Relaxed point defects in La4Al2O9 (P21/c)

Each is one defect in a periodic cell, named by the atoms that it adds and removes. Nearby atoms may have rearranged, and its site needn't be the most stable one. Unless it was free, the lattice is the bulk crystal's, which may come from another functional.

One O vacancy (Al16La32O71), relaxed in HSE06:
119
Lattice="-4.0592 0 -10.7762 7.9235 -11.057 -0.0077 -7.9235 -11.057 0.0077" pbc="T T T"
O -8.745 -14.054 -10.578
O -0.841 -14.051 -10.587
O -5.254 -14.104 -10.452
O -5.273 -3.042 -10.458
La -3.022 -12.458 -9.979
La -3.03 -1.392 -9.973
La -7.037 -12.485 -9.889
La 0.866 -12.481 -9.903
O -5.007 -11.167 -9.682
O 2.893 -11.182 -9.67
O -9.002 -11.109 -9.608
O -1.099 -11.074 -9.636
O -5.032 -8.185 -9.482
Al -3.204 -18.839 -9.382
Al -6.725 -7.695 -9.35
Al -3.343 -7.663 -9.45
O -4.964 -19.3 -9.332
Al 1.265 -7.71 -9.333
O -6.911 -17.095 -8.867
O -3.131 -6.018 -8.866
O -3.13 -17.13 -8.821
O -6.929 -6.031 -8.846
La -1.05 -15.717 -8.723
La -1.036 -4.635 -8.723
La -5.037 -15.57 -8.513
La -5.052 -4.479 -8.508
O -2.841 -14.197 -8.191
O -2.841 -3.118 -8.19
O -2.802 -8.673 -8.109
O -7.259 -14.207 -8.038
O 0.664 -14.216 -8.044
O 0.715 -8.672 -7.952
O -7.164 -8.682 -7.946
La 2.853 -10.076 -7.615
La -4.987 -10.011 -7.64
La -8.961 -10.186 -7.443
La -1.102 -10.161 -7.43
O -6.92 -11.554 -7.274
O -3.114 -11.555 -7.277
O 0.968 -11.56 -7.269
O 4.83 -11.52 -7.281
Al -3.325 -13.224 -6.794
Al -3.317 -2.141 -6.795
O -5.013 -13.72 -6.692
O 2.91 -13.679 -6.702
Al -6.702 -13.204 -6.702
Al 1.206 -13.209 -6.707
O -5.047 -16.678 -6.451
O -1.035 -16.588 -6.506
O -5.035 -5.619 -6.469
O -1.024 -5.541 -6.522
La -3.005 -6.933 -6.271
La -3.016 -17.941 -6.235
La -7.025 -6.909 -6.184
La 0.893 -6.92 -6.177
O -4.775 -8.555 -5.69
O 3.164 -8.568 -5.711
O -1.328 -19.589 -5.617
O -1.292 -8.501 -5.568
O -2.768 -13.618 -5.191
O -2.76 -2.56 -5.199
O -7.184 -13.58 -5.061
O 0.731 -13.578 -5.066
La -4.974 -15.19 -4.58
La 2.965 -15.201 -4.595
La -1.056 -15.181 -4.484
La -1.058 -4.136 -4.491
O 0.98 -16.489 -4.311
O 0.974 -5.442 -4.29
O -3.038 -16.585 -4.244
O -3.033 -5.532 -4.245
Al -5.292 -8.941 -4.06
Al 2.662 -8.938 -4.071
O -6.984 -8.415 -4.108
O 0.969 -8.42 -4.089
Al -0.749 -19.982 -4.009
Al -0.723 -8.916 -3.975
O -8.861 -10.598 -3.526
O -5.082 -10.593 -3.504
O -0.941 -10.586 -3.5
O 2.865 -10.588 -3.501
La -2.988 -11.957 -3.324
La 4.956 -11.966 -3.338
La -6.989 -12.111 -3.113
La 0.94 -12.113 -3.123
O -4.781 -13.476 -2.792
O 3.148 -13.478 -2.806
O -4.744 -7.944 -2.711
O 3.212 -7.938 -2.725
O -1.266 -2.408 -2.652
O -1.237 -19.014 -2.612
O -1.274 -13.444 -2.642
O -1.202 -7.952 -2.572
La 0.982 -17.651 -2.271
La 0.998 -6.593 -2.254
La -3.022 -6.451 -2.051
La -3.01 -17.504 -2.035
O -0.939 -16.103 -1.913
O 2.875 -16.121 -1.892
O -0.929 -5.062 -1.892
O 2.875 -5.063 -1.884
Al 2.662 -14.452 -1.412
Al -5.26 -14.45 -1.396
Al -0.715 -14.464 -1.319
O 0.975 -13.947 -1.31
Al -0.714 -3.415 -1.316
O 0.975 -2.893 -1.291
O 4.966 -11.06 -1.137
O -6.968 -10.968 -1.063
O -2.972 -11.043 -1.125
O 0.964 -10.965 -1.085
La 3.006 -9.666 -0.878
La -1.016 -20.704 -0.755
La -1.038 -9.685 -0.787
La -4.96 -9.637 -0.822
O 1.097 -19.089 -0.366
O 1.238 -8.032 -0.301
O -3.228 -8.082 -0.176
O 4.792 -8.118 -0.17
